Relaxed surfaces of CrB2 (R-3m)

Miller indices refer to the conventional cell with roughly a = 2.9 Å, c = 19.1 Å. A slab's termination, or an adsorbate's site, needn't be the most stable one. Unless it was free, the lattice is the bulk crystal's, which may come from another functional.

A (10-14) slab (20 B and 10 Cr atoms), relaxed in PBEsol:
30
Lattice="2.8933 0 0 0 7.1701 0 0 0 24.1847" pbc="T T F"
B 0 6.439 7.235
B 0 3.374 7.396
Cr 1.447 4.905 7.39
B 1.447 7.005 7.75
B 1.447 2.917 8.073
Cr 0 1.328 8.219
B 1.447 4.287 9.372
Cr 0 5.943 9.441
B 1.447 0.389 9.461
B 0 0.786 10.229
Cr 1.447 2.427 10.36
B 0 4.093 10.401
B 0 5.429 11.57
Cr 1.447 7.083 11.632
B 0 1.553 11.724
B 1.447 1.95 12.461
Cr 0 3.589 12.553
B 1.447 5.244 12.615
Cr 0 1.076 13.825
B 1.447 6.58 13.783
B 1.447 2.716 13.955
B 0 3.114 14.724
Cr 1.447 4.73 14.744
B 0 6.386 14.813
Cr 1.447 2.174 15.966
B 0 0.586 16.112
B 0 3.667 16.435
B 1.447 0.129 16.788
Cr 0 5.767 16.795
B 1.447 4.234 16.949

A (01-12) slab (20 B and 10 Cr atoms), relaxed in PBEsol:
30
Lattice="2.8933 0 0 0 6.5604 0 0 0 25.678" pbc="T T F"
Cr 0 1.258 7.449
B 1.447 6.337 7.522
B 0 3.323 8.017
B 1.447 2.538 8.247
B 0 5.87 8.154
Cr 1.447 4.538 8.942
Cr 1.447 0.708 9.586
B 0 5.735 9.969
B 1.447 2.709 10.116
B 0 1.892 10.739
B 1.447 5.515 10.815
Cr 0 3.921 11.259
Cr 0 0.085 11.994
B 1.447 5.083 12.436
B 0 2.099 12.515
B 1.447 1.272 13.163
B 0 4.848 13.242
Cr 1.447 3.285 13.684
Cr 1.447 6.01 14.419
B 1.447 1.479 14.939
B 0 4.416 14.863
B 0 0.661 15.562
B 1.447 4.196 15.709
Cr 0 2.663 16.092
Cr 0 5.393 16.736
B 0 0.833 17.431
B 1.447 4.06 17.524
B 1.447 0.047 17.661
Cr 1.447 2.113 18.229
B 0 3.594 18.156

A (01-15) slab (20 B and 10 Cr atoms), relaxed in PBEsol:
30
Lattice="2.8933 0 0 1.4466 7.5953 0 0 0 24.3981" pbc="T T F"
B 2.788 1.641 7.578
Cr 1.341 3.129 7.873
B 1.341 1.027 8.071
B 2.788 5.372 8.16
Cr 1.341 7.036 8.385
B 1.341 4.942 8.963
B 2.788 3.93 9.255
B 1.341 0.305 9.716
Cr 2.788 1.897 9.804
Cr 2.788 5.748 10.398
B 4.235 7.409 10.441
B 2.788 3.61 11
B 1.341 2.628 11.326
Cr 1.341 0.5 11.93
B 1.341 6.484 11.85
Cr 1.341 4.383 12.47
B 2.788 5.994 12.55
B 1.341 2.256 13.074
B 2.788 1.273 13.4
B 2.788 5.069 13.959
Cr 1.341 6.73 14.002
Cr 2.788 2.987 14.597
B 1.341 4.578 14.685
B 2.788 0.953 15.145
B 2.788 7.537 15.438
Cr 2.788 5.442 16.015
B 4.235 7.106 16.24
B 1.341 3.856 16.33
Cr 1.341 1.754 16.527
B 2.788 3.242 16.823

A (10-17) slab (24 B and 12 Cr atoms), relaxed in PBEsol with the first 14 atoms held:
36
Lattice="2.8933 0 0 -1.4466 8.6273 0 0 0 25.25" pbc="T T F"
B 0 7.895 10.74
B 1.447 4.105 10.825
Cr 1.447 6.267 11.104
Cr 0 2.497 11.171
B 1.447 0.869 11.535
B 0 4.659 11.45
B 0 0.966 12.582
B 0 5.803 12.668
Cr 0 7.965 12.947
Cr 1.447 4.195 13.013
B 1.447 6.357 13.293
B 0 2.567 13.378
B 1.447 2.664 14.425
B 1.447 7.501 14.51
B 1.447 0.688 7.091
B 0 1.387 7.386
Cr 1.447 2.844 7.53
Cr 1.447 7.88 7.629
B 0 6.355 7.98
B 1.447 6.146 8.807
B 0 2.415 8.914
Cr 0 4.635 9.315
Cr 1.447 0.814 9.356
B 1.447 2.985 9.578
B 1.447 7.825 9.695
Cr 0 1.039 14.797
Cr 0 5.876 14.845
B 0 8.107 15.145
B 1.447 4.22 15.157
B 0 4.3 16.439
Cr 1.447 2.63 16.544
B 1.447 0.492 16.62
Cr 1.447 7.509 16.601
B 1.447 5.248 16.665
B 0 1.173 17.008
B 0 5.99 17.048
